Relaxed point defects in Sn2S3 (Pnma)

Each is one defect in a periodic cell, named by the atoms that it adds and removes. Nearby atoms may have rearranged, and its site needn't be the most stable one. Unless it was free, the lattice is the bulk crystal's, which may come from another functional.

One Sn vacancy (S36Sn23, charge +2), loosely relaxed in r2SCAN+rVV10:
59
Lattice="8.9732 -3.7579 0 0 11.2736 0 0 3.7579 14.0834" pbc="T T T"
S 5.933 0.923 0.228
S 6.167 8.373 0.549
S 6.133 4.688 0.558
Sn 1.385 4.6 0.674
Sn 1.398 8.525 0.72
S 8.9 -0.927 1.488
S 0.007 6.552 1.491
S 0.045 10.354 1.556
Sn 4.286 2.685 1.911
Sn 4.334 -0.906 2.125
S 2.755 0.928 2.615
S 2.852 4.64 2.738
Sn 4.74 6.511 2.786
S 2.814 8.358 2.784
S 7.001 1.042 3.963
S 7.074 4.706 4.038
S 7.03 8.475 3.972
Sn 8.709 -0.856 4.514
Sn 8.789 6.62 4.596
Sn 8.806 2.835 4.797
S 4.29 10.339 5.423
S 4.3 2.901 5.467
S 4.332 6.611 5.471
Sn 5.864 0.979 6.227
Sn 5.944 4.716 6.313
Sn 5.938 8.521 6.285
S 1.467 4.732 6.937
S 1.439 8.45 6.904
S 1.455 12.259 6.857
S 7.505 -0.866 6.966
S 7.515 6.629 7.027
S 7.477 2.827 7.09
Sn 3.037 2.853 7.701
Sn 3.024 10.366 7.67
Sn 2.987 6.582 7.789
S 4.649 0.945 8.462
S 4.661 4.738 8.524
S 4.631 8.465 8.471
Sn 0.162 12.253 9.208
Sn 0.146 8.485 9.278
Sn 0.144 4.688 9.477
S 1.863 10.37 9.89
S 1.943 2.821 9.967
S 1.88 6.624 10.03
S 6.031 2.598 11.411
S 6.011 6.773 11.373
S 5.917 10.305 11.493
Sn 4.413 4.647 11.994
S 0.101 4.688 12.428
S 0.044 8.472 12.493
S 0.061 12.146 12.549
Sn 4.635 8.459 12.679
Sn 4.649 12.153 12.681
Sn 7.656 2.736 13.425
Sn 7.493 6.534 13.442
S 3.022 10.28 13.37
Sn 7.761 10.404 13.501
S 3.019 6.75 13.632
S 3.072 2.566 13.663

One Sn vacancy (S36Sn23, charge -2), loosely relaxed in r2SCAN+rVV10:
59
Lattice="8.9732 -3.7579 0 0 11.2736 0 0 3.7579 14.0834" pbc="T T T"
S 5.923 0.943 0.075
S 5.915 4.682 0.087
S 5.925 8.435 0.082
Sn 1.405 0.938 0.685
Sn 1.403 4.691 0.689
Sn 1.377 8.457 0.654
S 8.76 -0.939 1.488
S 8.759 2.81 1.491
S 8.759 6.586 1.492
Sn 4.28 -0.949 2.278
Sn 4.293 2.809 2.304
Sn 4.281 6.576 2.275
S 2.539 0.93 2.919
S 2.547 4.693 2.921
S 2.525 8.45 2.892
S 7.084 0.939 4.124
S 7.111 4.719 4.131
S 7.156 8.459 4.147
Sn 8.813 2.827 4.803
Sn 8.856 -0.917 4.872
Sn 8.874 6.593 4.883
S 4.357 6.592 5.547
S 4.364 10.318 5.549
S 4.371 2.866 5.566
Sn 5.966 0.939 6.355
Sn 5.988 4.711 6.362
Sn 5.976 8.477 6.363
S 1.615 12.214 6.707
S 1.504 4.698 6.975
S 1.498 8.438 6.952
S 7.535 -0.933 7.19
S 7.528 2.819 7.168
S 7.528 6.601 7.181
Sn 2.986 2.751 7.796
Sn 3.062 6.573 7.779
Sn 2.97 10.388 7.776
S 4.665 8.448 8.546
S 4.688 0.914 8.557
S 4.682 4.686 8.552
Sn 0.28 8.573 9.417
Sn 0.303 4.562 9.451
S 2.045 2.809 10.046
S 1.963 6.58 10.012
S 1.999 10.344 10.001
S 6.358 2.8 11.11
S 6.408 6.585 11.08
S 6.366 10.326 11.114
Sn 4.595 4.7 11.622
Sn 4.603 8.449 11.665
Sn 4.586 12.198 11.707
S 0.125 12.196 12.529
S 0.115 4.689 12.555
S 0.125 8.439 12.553
Sn 7.468 6.581 13.335
Sn 7.472 10.3 13.349
Sn 7.447 2.819 13.356
S 2.975 2.823 13.962
S 2.975 6.575 13.982
S 2.973 10.328 13.973

One Sn vacancy (S36Sn23, charge -4), relaxed in r2SCAN+rVV10:
59
Lattice="8.9732 -3.7579 0 0 11.2736 0 0 3.7579 14.0834" pbc="T T T"
S 5.801 0.817 0.085
S 5.902 8.47 0.083
S 5.8 4.805 0.159
Sn 1.391 0.941 0.725
Sn 1.367 4.717 0.728
Sn 1.293 8.473 0.763
S 8.758 -0.933 1.54
S 8.716 6.639 1.582
S 8.791 2.791 1.677
Sn 4.362 2.81 2.226
Sn 4.304 6.608 2.205
Sn 4.32 -0.931 2.257
S 2.589 0.951 2.93
S 2.623 4.689 2.911
S 2.531 8.49 2.945
S 7.125 0.913 4.114
S 7.129 4.715 4.105
S 7.2 8.46 4.153
Sn 8.878 2.81 4.637
Sn 8.911 6.578 4.85
Sn 8.909 -0.926 4.869
S 4.4 2.847 5.516
S 4.393 6.578 5.523
S 4.406 10.316 5.518
Sn 5.995 0.948 6.343
Sn 6.019 4.684 6.347
Sn 6 8.469 6.354
S 1.632 12.193 6.659
S 1.51 4.701 6.937
S 1.512 8.419 6.938
S 7.558 -0.935 7.187
S 7.54 2.816 7.152
S 7.549 6.584 7.17
Sn 2.999 2.75 7.756
Sn 3.1 6.56 7.75
Sn 2.99 10.372 7.763
S 4.699 0.911 8.538
S 4.689 4.658 8.521
S 4.679 8.462 8.521
Sn 0.301 4.563 9.409
Sn 0.301 8.535 9.417
S 1.979 2.759 9.973
S 2.001 6.554 9.979
S 1.974 10.34 9.98
S 6.145 6.592 10.972
S 6.34 2.805 11.099
S 6.316 10.315 11.149
Sn 4.546 4.674 11.712
Sn 4.522 8.469 11.804
Sn 4.591 12.22 11.756
S 0.237 8.276 12.538
S 0.082 4.688 12.593
S 0.205 12.396 12.585
Sn 7.439 6.589 13.256
Sn 7.457 2.845 13.354
Sn 7.449 10.308 13.392
S 2.917 2.795 14.025
S 2.972 6.575 13.998
S 2.902 10.394 14.003

One Sn vacancy (S36Sn23, charge +1, atomic moments summing to 0.7 μB), loosely relaxed in r2SCAN+rVV10:
59
Lattice="8.9732 -3.7579 0 0 11.2736 0 0 3.7579 14.0834" pbc="T T T"
S 5.99 0.909 0.184
S 6.219 4.722 0.522
S 6.208 8.381 0.524
Sn 1.41 4.584 0.676
Sn 1.415 8.537 0.71
S 8.904 -0.929 1.466
S 0.01 6.554 1.457
S 0.068 10.379 1.526
Sn 4.325 2.697 2.119
Sn 4.341 -0.891 2.18
S 2.688 0.909 2.541
Sn 4.585 6.523 2.714
S 2.734 4.657 2.8
S 2.735 8.397 2.82
S 6.998 1.015 3.982
S 7.046 4.702 4.024
S 7.016 8.485 3.975
Sn 8.731 -0.877 4.546
Sn 8.771 6.616 4.573
Sn 8.782 2.837 4.753
S 4.271 10.347 5.431
S 4.284 2.884 5.46
S 4.307 6.608 5.453
Sn 5.867 0.973 6.235
Sn 5.93 4.719 6.289
Sn 5.924 8.512 6.264
S 1.455 4.723 6.933
S 1.43 8.456 6.916
S 1.445 12.249 6.882
S 7.481 -0.883 6.991
S 7.49 6.622 7.024
S 7.466 2.832 7.076
Sn 3.019 2.855 7.701
Sn 3.02 10.362 7.682
Sn 2.973 6.578 7.763
S 4.638 0.953 8.464
S 4.65 4.736 8.502
S 4.623 8.455 8.458
Sn 0.166 12.245 9.237
Sn 0.152 8.481 9.298
Sn 0.137 4.688 9.503
S 1.88 10.364 9.916
S 1.938 2.819 9.973
S 1.887 6.618 10.02
S 6.053 2.588 11.372
S 6.041 6.781 11.355
S 5.877 10.302 11.456
Sn 4.466 4.65 12.022
S 0.111 4.682 12.411
S 0.093 8.466 12.474
S 0.104 12.149 12.521
Sn 4.662 8.452 12.701
Sn 4.675 12.165 12.679
Sn 7.657 2.746 13.408
Sn 7.528 6.533 13.412
S 3.082 10.29 13.501
Sn 7.76 10.39 13.487
S 3.102 2.571 13.648
S 3.079 6.758 13.668

One Sn vacancy (S36Sn23, charge -1, atomic moments summing to 0.7 μB), relaxed in r2SCAN+rVV10:
59
Lattice="8.9732 -3.7579 0 0 11.2736 0 0 3.7579 14.0834" pbc="T T T"
S 5.899 0.935 0.043
S 5.887 4.684 0.048
S 5.907 8.438 0.058
Sn 1.399 0.938 0.677
Sn 1.395 4.691 0.681
Sn 1.374 8.452 0.651
S 8.753 -0.939 1.478
S 8.75 2.811 1.485
S 8.751 6.584 1.477
Sn 4.272 -0.948 2.271
Sn 4.285 2.808 2.289
Sn 4.275 6.575 2.269
S 2.534 0.932 2.912
S 2.542 4.69 2.912
S 2.524 8.448 2.889
S 7.112 0.94 4.146
S 7.12 4.715 4.147
S 7.164 8.462 4.165
Sn 8.832 2.831 4.815
Sn 8.865 -0.921 4.89
Sn 8.877 6.591 4.893
S 4.365 6.599 5.549
S 4.383 2.855 5.572
S 4.377 10.326 5.563
Sn 5.983 0.941 6.372
Sn 5.991 4.716 6.372
Sn 5.986 8.477 6.379
S 1.577 12.206 6.77
S 1.504 4.699 6.976
S 1.508 8.442 6.962
S 7.543 -0.928 7.22
S 7.535 2.831 7.204
S 7.533 6.594 7.2
Sn 2.997 2.753 7.784
Sn 3.075 6.571 7.771
Sn 2.994 10.388 7.775
S 4.685 0.922 8.571
S 4.672 4.688 8.559
S 4.667 8.443 8.558
Sn 0.332 4.553 9.434
Sn 0.321 8.588 9.405
S 2.039 2.814 10.049
S 1.939 6.581 10.027
S 2.02 10.337 10.026
S 6.354 2.801 11.088
S 6.376 6.57 11.072
S 6.348 10.34 11.094
Sn 4.597 4.685 11.63
Sn 4.614 8.454 11.65
Sn 4.592 12.205 11.715
S 0.11 4.689 12.537
S 0.113 8.44 12.538
S 0.109 12.195 12.521
Sn 7.448 2.816 13.348
Sn 7.459 6.578 13.334
Sn 7.468 10.305 13.339
S 2.972 2.819 13.955
S 2.975 6.575 13.962
S 2.974 10.325 13.96

One S vacancy (S35Sn24, charge +2), loosely relaxed in r2SCAN+rVV10:
59
Lattice="8.9732 -3.7579 0 0 11.2736 0 0 3.7579 14.0834" pbc="T T T"
S 6.019 0.951 0.081
S 5.924 4.574 0.232
S 5.914 8.572 0.232
Sn 1.37 0.96 0.443
Sn 1.547 4.695 0.724
Sn 1.513 8.453 0.747
S 8.9 -0.973 1.508
S 8.892 2.808 1.542
S 8.857 6.633 1.551
Sn 4.642 -1.043 2.164
Sn 4.653 2.939 2.223
Sn 4.443 6.588 2.29
S 2.773 4.635 2.904
S 2.768 8.538 2.905
S 6.933 4.661 4.018
S 6.928 8.514 4.047
S 7.108 0.938 4.122
Sn 8.663 6.597 4.64
Sn 8.785 -0.96 4.792
Sn 8.788 2.861 4.762
S 4.272 2.791 5.524
S 4.253 6.592 5.529
S 4.273 10.383 5.544
Sn 5.913 0.948 6.347
Sn 5.861 4.701 6.307
Sn 5.857 8.466 6.325
S 1.451 4.68 6.907
S 7.453 6.581 7.039
S 1.456 8.474 6.959
S 1.448 12.179 6.972
S 7.466 -0.959 7.123
S 7.466 2.858 7.112
Sn 3.003 2.79 7.755
Sn 2.987 6.577 7.757
Sn 3.028 10.328 7.791
S 4.614 4.686 8.548
S 4.641 0.933 8.586
S 4.631 8.425 8.581
Sn 0.115 4.671 9.241
Sn 0.16 8.466 9.331
Sn 0.165 12.191 9.34
S 1.872 2.831 9.976
S 1.846 6.544 9.975
S 1.926 10.332 10.033
S 6.418 2.79 11.128
S 6.468 6.625 11.155
S 6.239 10.335 11.322
Sn 4.717 4.723 11.64
Sn 4.581 8.372 11.825
Sn 4.561 12.292 11.829
S 0.029 4.638 12.491
S 0.241 8.427 12.584
S 0.143 12.268 12.647
Sn 7.529 2.864 13.347
Sn 7.604 6.546 13.374
Sn 7.443 10.294 13.496
S 3.026 2.918 14.048
S 3.059 6.495 14.031
S 3.068 10.355 13.973

One S vacancy (S35Sn24, charge -2), relaxed in r2SCAN+rVV10:
59
Lattice="8.9732 -3.7579 0 0 11.2736 0 0 3.7579 14.0834" pbc="T T T"
S 5.929 0.929 0.092
S 5.956 4.712 0.073
S 5.916 8.45 0.056
Sn 1.51 0.939 0.656
Sn 1.462 4.686 0.689
Sn 1.527 8.474 0.724
S 8.829 -0.962 1.51
S 8.834 2.851 1.489
S 8.851 6.58 1.485
Sn 4.372 2.83 2.427
Sn 4.326 6.55 2.367
Sn 4.411 -0.932 2.473
S 2.614 0.944 2.916
S 2.549 4.679 2.946
S 2.613 8.47 2.971
S 7.262 4.794 4.149
S 7.066 8.441 4.095
S 7.319 0.906 4.155
Sn 8.874 -1.022 4.866
Sn 0.048 6.617 4.932
Sn 8.833 6.668 4.959
S 4.499 2.826 5.281
S 4.411 10.41 5.362
S 4.289 6.594 5.454
Sn 6.003 0.955 6.306
Sn 5.927 4.694 6.284
Sn 5.857 8.503 6.294
S 1.326 4.783 6.842
S 1.309 8.369 6.927
S 7.488 2.863 7.141
S 7.518 -1.011 7.155
S 7.399 6.633 7.206
Sn 2.829 2.563 7.581
Sn 2.943 6.556 7.677
Sn 2.788 10.568 7.691
S 4.481 4.608 8.404
S 4.457 8.52 8.428
S 4.829 0.91 8.541
Sn 0.155 4.628 9.252
Sn 0.178 8.444 9.346
Sn 0.22 12.159 9.872
S 1.873 6.525 9.951
S 1.885 2.82 10.08
S 1.896 10.238 10.212
S 6.415 2.844 11.126
S 6.376 6.571 11.136
S 6.446 10.31 11.109
Sn 4.686 12.22 11.559
Sn 4.63 4.685 11.746
Sn 4.643 8.473 11.721
S 0.151 4.698 12.558
S 0.139 8.434 12.576
S 0.134 12.203 12.573
Sn 7.502 2.803 13.391
Sn 7.485 6.549 13.394
Sn 7.494 10.371 13.386
S 3.035 2.81 13.947
S 3.01 6.599 13.936
S 3.029 10.337 13.995

One S vacancy (S35Sn24, charge -4), relaxed in r2SCAN+rVV10:
59
Lattice="8.9732 -3.7579 0 0 11.2736 0 0 3.7579 14.0834" pbc="T T T"
S 6.135 0.991 0.004
S 6.061 8.47 0.037
S 5.74 4.668 0.222
Sn 1.487 4.719 0.738
Sn 1.199 8.52 0.681
Sn 1.432 0.948 0.825
S 8.845 -0.896 1.552
S 8.79 2.641 1.753
S 8.669 6.827 1.777
Sn 4.375 6.644 2.044
Sn 4.486 2.835 2.143
Sn 4.212 -0.944 2.323
S 2.775 4.709 2.897
S 2.491 8.462 2.927
S 2.606 1.008 3.046
S 7.023 0.929 4.131
S 7.127 4.688 4.101
S 7.04 8.46 4.152
Sn 8.91 2.764 4.412
Sn 8.952 6.608 4.379
Sn 8.77 -0.93 4.717
S 4.343 2.855 5.537
S 4.357 6.551 5.539
S 4.332 10.332 5.563
Sn 5.945 0.979 6.381
Sn 6.023 4.683 6.381
Sn 5.957 8.418 6.395
S 1.446 8.428 6.938
S 1.467 12.201 6.922
S 1.446 4.661 6.96
S 7.505 -0.936 7.177
S 7.47 2.806 7.249
S 7.457 6.575 7.284
Sn 3.019 6.552 7.718
Sn 3.009 10.287 7.747
Sn 3.029 2.817 7.763
S 4.603 0.916 8.57
S 4.619 4.665 8.572
S 4.599 8.437 8.577
Sn 0.072 12.188 9.194
Sn 0.156 4.676 9.411
Sn 0.136 8.403 9.408
S 1.837 2.751 9.995
S 1.921 6.536 9.965
S 1.821 10.358 9.975
S 6.24 6.61 11.02
S 6.12 10.334 11.046
S 6.447 2.81 11.101
Sn 4.698 4.695 11.827
Sn 4.518 8.448 11.941
Sn 4.648 12.271 11.879
S 0.308 8.337 12.539
S 0.289 4.785 12.593
Sn 7.652 6.74 13.209
Sn 7.589 10.195 13.246
Sn 7.628 2.828 13.314
S 2.979 10.333 13.902
S 3.024 6.521 14.037
S 3.047 2.978 14.069

One S vacancy (S35Sn24, charge -1, atomic moments summing to 0.7 μB), relaxed in r2SCAN+rVV10:
59
Lattice="8.9732 -3.7579 0 0 11.2736 0 0 3.7579 14.0834" pbc="T T T"
S 5.955 0.924 0.092
S 5.964 4.707 0.075
S 5.943 8.457 0.064
Sn 1.499 0.942 0.662
Sn 1.47 4.693 0.689
Sn 1.517 8.465 0.737
S 8.829 -0.949 1.496
S 8.832 2.845 1.48
S 8.845 6.577 1.481
Sn 4.376 -0.929 2.43
Sn 4.349 2.824 2.407
Sn 4.321 6.547 2.362
S 2.594 0.944 2.92
S 2.546 4.678 2.951
S 2.602 8.462 2.981
S 7.024 8.448 4.091
S 7.307 0.924 4.164
S 7.242 4.761 4.161
Sn 8.854 -1.028 4.853
Sn 8.8 6.667 4.92
Sn 0.031 6.614 4.954
S 4.459 2.795 5.35
S 4.386 10.408 5.403
S 4.289 6.583 5.465
Sn 6.007 0.937 6.316
Sn 5.908 4.692 6.305
Sn 5.862 8.491 6.307
S 1.365 4.721 6.827
S 1.37 8.446 6.88
S 7.517 -1.016 7.168
S 7.49 2.86 7.165
S 7.401 6.629 7.202
Sn 2.857 2.553 7.615
Sn 2.944 6.553 7.669
Sn 2.888 10.546 7.692
S 4.471 4.591 8.423
S 4.481 8.507 8.445
S 4.827 0.911 8.556
Sn 0.137 4.644 9.237
Sn 0.164 8.47 9.295
S 1.854 6.552 9.921
Sn 0.137 12.191 9.86
S 1.866 2.817 10.035
S 1.902 10.305 10.093
S 6.43 2.845 11.12
S 6.372 6.569 11.136
S 6.446 10.316 11.113
Sn 4.702 12.225 11.636
Sn 4.642 4.68 11.778
Sn 4.651 8.469 11.756
S 0.169 4.69 12.549
S 0.163 8.455 12.56
S 0.146 12.199 12.56
Sn 7.529 2.807 13.37
Sn 7.494 6.552 13.383
Sn 7.504 10.364 13.382
S 3.039 2.805 13.971
S 3.03 6.594 13.959
S 3.034 10.344 13.997

One S vacancy (S35Sn24, charge -3, atomic moments summing to 0.7 μB), loosely relaxed in r2SCAN+rVV10:
59
Lattice="8.9732 -3.7579 0 0 11.2736 0 0 3.7579 14.0834" pbc="T T T"
S 6.056 0.969 0.038
S 6.062 8.442 0.033
S 5.726 4.723 0.173
Sn 1.422 0.96 0.801
Sn 1.463 4.718 0.75
Sn 1.188 8.487 0.756
S 8.818 -0.9 1.568
S 8.779 2.672 1.779
S 8.719 6.746 1.775
Sn 4.346 6.648 2.103
Sn 4.46 2.846 2.158
Sn 4.221 -0.966 2.287
S 2.738 4.708 2.911
S 2.478 8.467 2.946
S 2.631 0.996 2.996
S 7.029 0.918 4.124
S 7.115 4.689 4.102
S 7.055 8.471 4.131
Sn 8.881 2.765 4.503
Sn 8.916 6.603 4.452
Sn 8.795 -0.927 4.729
S 4.354 2.847 5.536
S 4.36 6.56 5.536
S 4.345 10.328 5.552
Sn 5.952 0.97 6.37
Sn 6.016 4.689 6.373
Sn 5.968 8.421 6.376
S 1.463 8.43 6.931
S 1.486 12.204 6.911
S 1.467 4.666 6.957
S 7.514 -0.938 7.168
S 7.484 2.809 7.221
S 7.475 6.576 7.252
Sn 3.037 6.556 7.727
Sn 3.025 10.293 7.744
Sn 3.045 2.813 7.762
S 4.626 0.913 8.565
S 4.637 4.667 8.571
S 4.625 8.439 8.566
Sn 0.091 12.187 9.187
Sn 0.165 4.68 9.381
Sn 0.147 8.412 9.362
S 1.846 2.757 9.987
S 1.924 6.549 9.964
S 1.837 10.354 9.964
S 6.263 6.607 11.045
S 6.225 10.329 11.019
S 6.452 2.822 11.106
Sn 4.688 4.692 11.793
Sn 4.696 12.245 11.833
Sn 4.564 8.472 11.862
S 0.278 4.819 12.599
S 0.25 8.377 12.576
Sn 7.615 10.207 13.249
Sn 7.594 2.83 13.342
Sn 7.589 6.713 13.296
S 2.931 10.377 13.944
S 2.942 2.889 14.045
S 3.008 6.552 14.023

One interstitial Sn atom (S36Sn25, charge +2), loosely relaxed in r2SCAN+rVV10:
61
Lattice="8.9732 -3.7579 0 0 11.2736 0 0 3.7579 14.0834" pbc="T T T"
S 5.998 0.842 0
S 6.016 8.552 0.033
S 2.991 -0.999 0.059
S 5.905 4.692 0.137
Sn 1.442 0.9 0.601
Sn 1.574 4.768 0.556
Sn 1.311 8.45 0.687
S 8.947 -0.871 1.345
S 8.782 2.754 1.436
S 8.732 6.616 1.471
Sn 4.351 2.766 2.169
Sn 6.477 -0.957 2.292
Sn 4.316 6.661 2.276
Sn 3.649 10.317 2.69
S 2.698 4.694 2.817
S 2.306 1.112 2.986
S 2.247 8.29 3.059
S 7.163 0.913 4.133
S 7.156 4.685 4.099
S 7.191 8.498 4.154
Sn 8.932 2.858 4.808
Sn 8.915 6.521 4.83
Sn 0.063 2.849 5.022
S 4.35 2.821 5.519
S 4.359 6.586 5.508
S 4.305 10.353 5.549
Sn 5.98 4.693 6.307
Sn 5.944 0.964 6.352
Sn 5.936 8.448 6.362
S 1.511 4.682 6.935
S 1.483 8.437 6.89
S 1.477 12.214 6.947
S 7.522 2.812 7.145
S 7.516 6.589 7.134
S 7.463 -0.932 7.188
Sn 3.06 6.569 7.741
Sn 3.066 2.809 7.754
Sn 3.023 10.313 7.775
S 4.676 4.691 8.535
S 4.649 0.91 8.556
S 4.645 8.438 8.554
Sn 0.191 4.667 9.345
Sn 0.165 8.447 9.327
Sn 0.174 12.208 9.362
S 1.939 2.799 9.975
S 1.917 6.574 9.961
S 1.918 10.331 9.986
S 6.485 2.832 10.935
S 6.303 6.606 11.13
S 6.317 10.325 11.134
Sn 4.656 4.647 11.642
Sn 4.674 12.3 11.65
Sn 4.555 8.465 11.84
S 0.224 8.537 12.44
S 0.205 4.61 12.468
S 0.096 12.217 12.536
Sn 7.652 2.835 13.1
Sn 7.471 6.564 13.332
Sn 7.459 10.331 13.345
S 3.069 6.519 13.896
S 3.039 10.468 13.958

One interstitial Sn atom (S36Sn25, charge +4), relaxed in r2SCAN+rVV10:
61
Lattice="8.9732 -3.7579 0 0 11.2736 0 0 3.7579 14.0834" pbc="T T T"
S 3.072 -0.941 0.139
S 6.027 0.829 0.092
S 5.915 4.699 0.179
S 6.045 8.627 0.154
Sn 1.561 4.843 0.623
Sn 1.417 0.891 0.689
Sn 1.383 8.465 0.709
S 8.822 -0.876 1.42
S 8.817 2.798 1.507
S 8.773 6.592 1.536
Sn 4.389 2.836 2.17
Sn 4.407 6.606 2.224
Sn 6.489 -1.044 2.365
Sn 3.683 10.356 2.694
S 2.706 4.723 2.857
S 2.398 1.105 3.047
S 2.403 8.332 3.065
S 7.096 0.859 4.039
S 7.181 4.659 4.087
S 7.16 8.453 4.06
Sn 8.927 2.818 4.771
Sn 8.963 6.451 4.844
Sn 0.065 2.81 5.058
S 4.344 2.782 5.534
S 4.349 6.542 5.491
S 4.293 10.336 5.479
Sn 5.934 0.913 6.317
Sn 5.98 4.657 6.291
Sn 5.906 8.418 6.312
S 1.451 8.403 6.849
S 1.491 4.619 6.935
S 1.461 12.213 6.943
S 7.532 2.739 7.082
S 7.508 6.59 7.084
S 7.439 -0.976 7.163
Sn 3.056 6.518 7.721
Sn 3.073 2.781 7.781
Sn 2.972 10.284 7.753
S 4.642 0.844 8.541
S 4.689 4.666 8.531
S 4.615 8.433 8.5
Sn 0.117 8.401 9.248
Sn 0.2 4.62 9.349
Sn 0.176 12.195 9.387
S 1.89 6.561 9.926
S 1.972 2.772 10.011
S 1.875 10.269 9.964
S 6.468 2.841 10.939
S 6.34 6.6 11.191
S 6.325 10.35 11.215
Sn 4.634 12.3 11.538
Sn 4.654 4.666 11.656
Sn 4.575 8.463 11.866
S 0.199 4.625 12.541
S 0.224 8.531 12.518
S 0.117 12.245 12.59
Sn 7.632 2.846 13.098
Sn 7.5 6.576 13.389
Sn 7.475 10.352 13.42
S 2.931 6.557 13.966
S 3.066 10.476 13.956

One interstitial Sn atom (S36Sn25, charge -2), relaxed in r2SCAN+rVV10:
61
Lattice="8.9732 -3.7579 0 0 11.2736 0 0 3.7579 14.0834" pbc="T T T"
S 5.857 0.86 0.035
S 5.755 4.674 0.059
Sn 1.29 0.957 0.693
Sn 1.261 8.425 0.719
Sn 1.247 4.707 0.759
S 8.414 -1.144 1.46
S 8.527 2.969 1.519
S 8.609 6.642 1.533
Sn 6.534 8.404 2.242
Sn 4.061 -0.837 2.3
Sn 4.161 2.829 2.339
Sn 4.077 6.505 2.416
S 2.328 1.022 3.034
S 2.461 8.493 3.013
S 2.461 4.674 3.171
S 7.314 0.868 4.126
S 7.2 4.806 4.14
S 7.713 8.538 4.507
Sn 8.905 2.87 4.701
Sn 0.381 3.019 4.928
Sn 0.212 10.177 4.972
S 4.437 2.813 5.49
S 4.537 6.669 5.488
S 4.522 10.311 5.511
Sn 6.113 0.948 6.303
Sn 6.039 4.722 6.325
Sn 6.136 8.48 6.508
S 1.548 4.73 6.939
S 1.57 8.446 6.903
S 1.563 12.203 6.894
S 7.607 2.855 7.126
S 7.603 -0.857 7.324
S 7.605 6.536 7.295
Sn 3.118 2.841 7.729
Sn 3.109 10.307 7.706
Sn 3.147 6.605 7.773
S 4.698 0.935 8.515
S 4.743 4.661 8.539
S 4.717 8.497 8.627
Sn 0.201 12.203 9.299
Sn 0.204 4.736 9.402
Sn 0.195 8.429 9.481
S 1.937 10.332 9.941
S 1.916 2.821 9.951
S 1.98 6.557 10.043
S 6.272 2.842 10.928
S 6.257 10.23 10.929
S 6.122 6.569 11.126
Sn 4.561 12.182 11.378
Sn 4.438 8.472 11.831
Sn 4.452 4.663 11.861
S 0.012 8.5 12.398
S 0.137 4.677 12.46
S 0.076 12.11 12.501
Sn 7.424 2.805 13.125
Sn 7.395 10.276 13.172
Sn 7.342 6.562 13.323
S 5.729 12.206 13.833
S 2.839 2.813 14.027
S 2.973 6.456 14.024
S 2.855 10.375 14.063

One interstitial Sn atom (S36Sn25, charge -4), relaxed in r2SCAN+rVV10:
61
Lattice="8.9732 -3.7579 0 0 11.2736 0 0 3.7579 14.0834" pbc="T T T"
S 5.792 0.79 0.004
S 2.999 6.821 0.187
Sn 1.353 4.619 0.691
Sn 1.579 0.883 0.837
Sn 1.028 8.28 0.795
S 8.578 6.468 1.388
Sn 4.063 9.186 1.413
S 8.454 -0.885 1.461
S 8.401 2.76 1.46
Sn 4.437 2.832 2.028
Sn 3.984 6.394 2.686
Sn 5.944 -0.536 2.894
S 3.316 0.713 2.867
S 2.483 4.396 3.094
S 2.093 8.28 3.176
S 7.311 1.126 4.234
S 7.293 4.742 4.2
S 7.239 8.506 4.166
Sn 0.271 6.782 4.769
Sn 0.019 10.383 4.873
Sn 0.078 2.887 5.023
S 4.536 10.347 5.284
S 4.39 2.869 5.509
S 4.374 6.56 5.543
Sn 5.96 8.515 6.346
Sn 5.963 1.016 6.384
Sn 6.032 4.67 6.379
S 1.363 8.3 6.828
S 1.482 4.706 6.947
S 1.398 12.373 6.871
S 7.501 -0.857 7.226
S 7.55 6.628 7.161
S 7.465 2.827 7.302
Sn 3.033 2.865 7.731
Sn 3.019 10.306 7.719
Sn 3.018 6.583 7.76
S 4.656 1.057 8.565
S 4.612 4.713 8.565
S 4.701 8.307 8.581
Sn 0.113 12.209 9.281
Sn 0.014 8.443 9.431
Sn 0.071 4.695 9.577
S 1.865 2.798 9.972
S 1.849 6.609 9.991
S 1.741 10.3 9.972
S 6.426 10.245 10.911
S 6.274 2.808 11.035
S 6.058 6.557 11.104
Sn 4.666 12.113 11.518
Sn 4.449 8.487 11.837
Sn 4.34 4.651 11.872
S 8.958 4.716 12.302
S 0.179 4.677 12.413
S 0.072 12.033 12.464
Sn 7.58 10.247 13.118
Sn 7.533 2.797 13.198
Sn 7.308 6.491 13.252
S 2.735 2.599 13.632
S 3.195 6.578 13.744
S 6.013 12.126 13.899
S 5.875 8.551 14.033

One interstitial Sn atom (S36Sn25, charge +3, atomic moments summing to 0.7 μB), relaxed in r2SCAN+rVV10:
61
Lattice="8.9732 -3.7579 0 0 11.2736 0 0 3.7579 14.0834" pbc="T T T"
S 6.011 0.83 0.045
S 3.035 -0.978 0.106
S 5.912 4.685 0.143
S 6.027 8.578 0.081
Sn 1.428 0.892 0.635
Sn 1.559 4.792 0.589
Sn 1.345 8.446 0.695
S 8.883 -0.881 1.377
S 8.795 2.768 1.468
S 8.75 6.599 1.488
Sn 4.366 2.8 2.173
Sn 6.477 -0.957 2.331
Sn 4.362 6.623 2.254
Sn 3.64 10.333 2.702
S 2.693 4.703 2.837
S 2.343 1.108 3.012
S 2.326 8.3 3.062
S 7.136 0.908 4.082
S 7.164 4.69 4.083
S 7.176 8.497 4.097
Sn 8.931 2.865 4.797
Sn 8.927 6.512 4.815
Sn 0.055 2.848 5.028
S 4.345 2.818 5.519
S 4.354 6.585 5.494
S 4.295 10.356 5.506
Sn 5.935 0.953 6.327
Sn 5.979 4.695 6.289
Sn 5.925 8.451 6.329
S 1.503 4.669 6.925
S 1.466 8.436 6.87
S 1.468 12.23 6.934
S 7.522 2.793 7.107
S 7.516 6.607 7.099
S 7.454 -0.937 7.168
Sn 3.056 6.565 7.728
Sn 3.069 2.809 7.763
Sn 2.998 10.319 7.758
S 4.649 0.892 8.534
S 4.682 4.694 8.524
S 4.634 8.453 8.519
Sn 0.201 4.661 9.334
Sn 0.144 8.437 9.289
Sn 0.179 12.217 9.365
S 1.909 6.582 9.943
S 1.956 2.801 9.989
S 1.897 10.312 9.97
S 6.466 2.823 10.933
S 6.326 6.597 11.151
S 6.313 10.331 11.16
Sn 4.657 4.65 11.634
Sn 4.657 12.289 11.653
Sn 4.564 8.454 11.838
S 0.205 4.615 12.496
S 0.225 8.523 12.475
S 0.107 12.227 12.557
Sn 7.639 2.834 13.089
Sn 7.487 6.561 13.353
Sn 7.461 10.337 13.366
S 3.002 6.534 13.929
S 3.052 10.459 13.957
